Relaxed structures: Ra2LaBiO6

In Ra2LaBiO6, every La atom was replaced by Sc, Y or Lu. Each began in the structure of Ra2LaBiO6, and the atoms and the lattice relaxed within its symmetry.

Ra2LaBiO6 (C2/m), relaxed in LDA (VASP):
{"group": "C2/m", "cell": {"a": 10.727, "b": 6.19, "c": 6.26, "beta": 125.29}, "sites": [["Bi", "2d", 0, 0.5, 0.5], ["La", "2a", 0, 0, 0], ["O", "4i", 0.2376, 0.5, 0.7979], ["O", "8j", 0.0328, 0.2595, 0.2964], ["Ra", "4i", 0.2485, 0, 0.744]]}

Ra2LaBiO6 (C2/m), relaxed in r2SCAN (our DFT code):
{"group": "C2/m", "cell": {"a": 10.876, "b": 6.278, "c": 6.32, "beta": 125.32}, "sites": [["Bi", "2d", 0, 0.5, 0.5], ["La", "2a", 0, 0, 0], ["O", "4i", 0.2354, 0.5, 0.7844], ["O", "8j", 0.0259, 0.2627, 0.2912], ["Ra", "4i", 0.2489, 0, 0.7464]]}

Ra2ScBiO6 (Fm-3m), relaxed in LDA (VASP):
{"group": "Fm-3m", "cell": {"a": 8.388}, "sites": [["Bi", "4b", 0, 0, 0.5], ["O", "24e", 0, 0, 0.2482], ["Ra", "8c", 0.25, 0.25, 0.25], ["Sc", "4a", 0, 0, 0]]}

Ra2ScBiO6 (Fm-3m), relaxed in r2SCAN (our DFT code):
{"group": "Fm-3m", "cell": {"a": 8.48}, "sites": [["Bi", "4b", 0, 0, 0.5], ["O", "24e", 0, 0, 0.2504], ["Ra", "8c", 0.25, 0.25, 0.25], ["Sc", "4a", 0, 0, 0]]}

Ra2YBiO6 (C2/m), relaxed in LDA (VASP):
{"group": "C2/m", "cell": {"a": 10.516, "b": 6.069, "c": 6.081, "beta": 125.32}, "sites": [["Bi", "2d", 0, 0.5, 0.5], ["O", "4i", 0.2447, 0.5, 0.7695], ["O", "8j", 0.0126, 0.255, 0.2679], ["Ra", "4i", 0.25, 0, 0.7498], ["Y", "2a", 0, 0, 0]]}

Ra2LuBiO6 (Fm-3m), relaxed in LDA (VASP):
{"group": "Fm-3m", "cell": {"a": 8.53}, "sites": [["Bi", "4b", 0, 0, 0.5], ["Lu", "4a", 0, 0, 0], ["O", "24e", 0, 0, 0.2527], ["Ra", "8c", 0.25, 0.25, 0.25]]}

Ra2LuBiO6 (started in Fm-3m), relaxed in r2SCAN (our DFT code):
{"group": "C2/m", "cell": {"a": 10.553, "b": 6.093, "c": 6.093, "beta": 125.26}, "sites": [["Bi", "2d", 0, 0.5, 0.5], ["Lu", "2a", 0, 0, 0], ["O", "4i", 0.245, 0.5, 0.7449], ["O", "8j", 0, 0.2549, 0.7451], ["Ra", "4i", 0.2499, 0, 0.75]]}

Ra2LuBiO6 (C2/m), held on the lattice of Ra2LaBiO6, relaxed in PBEsol (our DFT code):
{"group": "C2/m", "cell": {"a": 10.795, "b": 6.233, "c": 6.289, "beta": 125.28}, "sites": [["Bi", "2d", 0, 0.5, 0.5], ["Lu", "2a", 0, 0, 0], ["O", "4i", 0.2456, 0.5, 0.7449], ["O", "8j", 0.0001, 0.2542, 0.2551], ["Ra", "4i", 0.2495, 0, 0.7489]]}
